Relaxed structures from a DFT study of Zn on Si's site in Si3N4 (P63/m)

They can include metastable forms, forms that only their symmetry keeps from distorting, and reference structures, such as a clean host or a free molecule. Many lattices were held, and may come from another functional. Learned potentials proposed many of the starting structures, and made any amorphous part.

A supercell with the defect (96 N, 71 Si and 1 Zn atoms), relaxed in HSE06:
168
Lattice="0 -13.173 0 11.4082 -6.5865 0 -3.8027 6.5865 11.6245" pbc="T T T"
N 8.624 -15.346 0.708
Si 5.388 -14.703 0.731
Si 10.024 -14.328 0.72
N 1.408 -11.202 0.74
N 8.986 -11.201 0.717
Si -0.209 -10.499 0.74
Si 7.413 -10.494 0.719
N 0.001 -8.782 0.725
N 7.616 -8.786 0.734
Si 1.582 -8.102 0.72
Si 9.208 -8.102 0.722
Si 6.248 -7.743 0.733
N 1.399 -6.383 0.725
N 9.012 -6.382 0.715
N 5.172 -4.618 0.737
Si 3.587 -3.917 0.73
N 1.02 -2.174 0.724
N 3.801 -2.197 0.721
Si 2.423 -1.157 0.731
N 5.194 -12.946 0.763
N 4.827 -8.788 0.757
N 10.309 -17.528 2.149
Si 7.831 -15.857 2.164
N 6.238 -15.18 2.156
N 2.427 -13.388 2.191
N 9.975 -13.368 2.167
Si 5.289 -12.065 2.234
Si 9.823 -11.646 2.171
N 6.611 -10.979 2.187
Si 4.023 -9.138 2.228
N 2.419 -8.551 2.177
N 10.046 -8.55 2.174
N 6.253 -6.768 2.159
Si 1.377 -5.44 2.182
Si 8.967 -5.428 2.167
Si 6.014 -5.053 2.179
N 0.003 -4.396 2.169
N 2.785 -4.434 2.179
N 7.595 -4.388 2.176
Si 0.219 -2.682 2.178
Si 2.095 -11.7 2.256
N 3.864 -10.951 2.781
N 1.224 -11.128 3.5
N 8.603 -15.333 3.627
Si 5.412 -14.777 3.622
Si 9.991 -14.297 3.632
N 5.338 -13.051 3.613
N 9.003 -11.178 3.627
Si -0.285 -10.46 3.619
Si 7.435 -10.467 3.638
N 7.63 -8.76 3.633
N -0.051 -8.742 3.632
N 4.83 -8.565 3.607
Si 1.545 -8.12 3.634
Si 9.23 -8.088 3.634
Si 6.295 -7.672 3.626
N 1.403 -6.388 3.636
N 9.022 -6.369 3.63
N 5.178 -4.646 3.639
Si 3.593 -3.945 3.632
N 1.029 -2.204 3.622
N 3.826 -2.247 3.59
Si 2.448 -1.195 3.662
N 3.97 -10.911 4.355
Si 5.267 -12.051 4.99
Si 4.023 -9.176 4.983
Zn 2.093 -11.656 5.103
N 6.635 -11.002 5.084
N 2.419 -8.567 5.075
N -1.451 -6.766 5.085
N 6.241 -6.779 5.1
Si 1.38 -5.439 5.092
Si 8.991 -5.421 5.093
Si 6.02 -5.062 5.096
Si -1.583 -5.047 5.091
N 0.008 -4.39 5.094
N 2.787 -4.426 5.09
N 7.604 -4.391 5.084
Si 0.233 -2.672 5.093
Si 7.82 -2.681 5.088
N -1.356 -1.958 5.09
N 6.223 -2.007 5.092
N 2.479 -0.348 5.091
N -1.057 2.221 5.103
N 8.608 -15.336 6.539
N 5.192 -12.932 6.48
Si 7.418 -10.502 6.549
N 4.821 -8.824 6.477
N 7.616 -8.787 6.537
N -0.033 -8.744 6.53
Si 1.57 -8.123 6.541
Si 9.21 -8.097 6.542
Si 6.233 -7.761 6.523
Si -1.405 -7.719 6.535
N 1.404 -6.387 6.544
N 9.015 -6.376 6.547
N 5.167 -4.641 6.539
Si 3.592 -3.925 6.546
Si 5.379 -1.518 6.525
Si 2.433 -1.177 6.536
N 9.002 -11.186 6.552
Si -0.238 -10.468 6.575
N 1.024 -2.207 6.563
N 3.818 -2.225 6.585
N 1.304 -11.083 6.717
N 3.79 -10.983 7.908
Si 5.177 -12.01 7.963
N 6.596 -11.007 7.989
Si 3.994 -9.271 7.96
N 2.439 -8.519 7.992
N -1.426 -6.786 7.998
N 6.169 -6.817 7.978
Si 1.381 -5.44 7.999
Si -1.585 -5.066 8.006
Si 5.998 -5.085 7.987
N 0.003 -4.398 8.033
N 2.784 -4.427 8
N 7.577 -4.392 7.99
Si 0.212 -2.682 8.006
Si 7.806 -2.672 7.989
N -1.371 -1.969 8
N 6.231 -1.936 7.981
N 2.393 -0.218 8.002
Si -2.44 1.166 8.001
Si 2.17 1.515 8.003
N -1.084 2.222 8.026
Si 7.402 -10.506 9.449
N 0.004 -8.782 9.444
N 4.817 -8.786 9.42
N 7.605 -8.789 9.444
Si 1.589 -8.1 9.446
Si 6.216 -7.758 9.436
Si -1.383 -7.748 9.441
N 5.17 -4.628 9.442
Si 3.592 -3.913 9.444
Si -2.214 -1.517 9.444
Si 5.389 -1.511 9.436
Si 2.419 -1.159 9.446
N -2.409 0.205 9.449
N 5.201 0.216 9.424
N -2.792 4.415 9.443
N 1.394 -6.373 9.467
N -2.413 -4.609 9.46
N 1.019 -2.194 9.469
N 3.802 -2.2 9.462
N 1.371 1.959 9.49
Si -0.212 2.67 9.45
Si 5.187 -12.016 10.887
N 3.8 -10.98 10.887
N 6.605 -11.012 10.9
Si 4.009 -9.263 10.884
N 2.432 -8.532 10.9
N -1.404 -6.799 10.899
N 6.19 -6.799 10.885
Si 1.387 -5.425 10.916
Si -1.59 -5.081 10.913
Si 6.016 -5.072 10.888
N 2.787 -4.412 10.906
N 7.601 -4.389 10.896
Si 0.204 -2.671 10.916
Si 7.816 -2.672 10.894
N -1.372 -1.964 10.902
N 6.231 -1.962 10.889
N 2.385 -0.22 10.911
Si -2.425 1.158 10.899
Si 2.206 1.509 10.915
N -1.026 2.177 10.908
N 0.002 -4.39 11.016
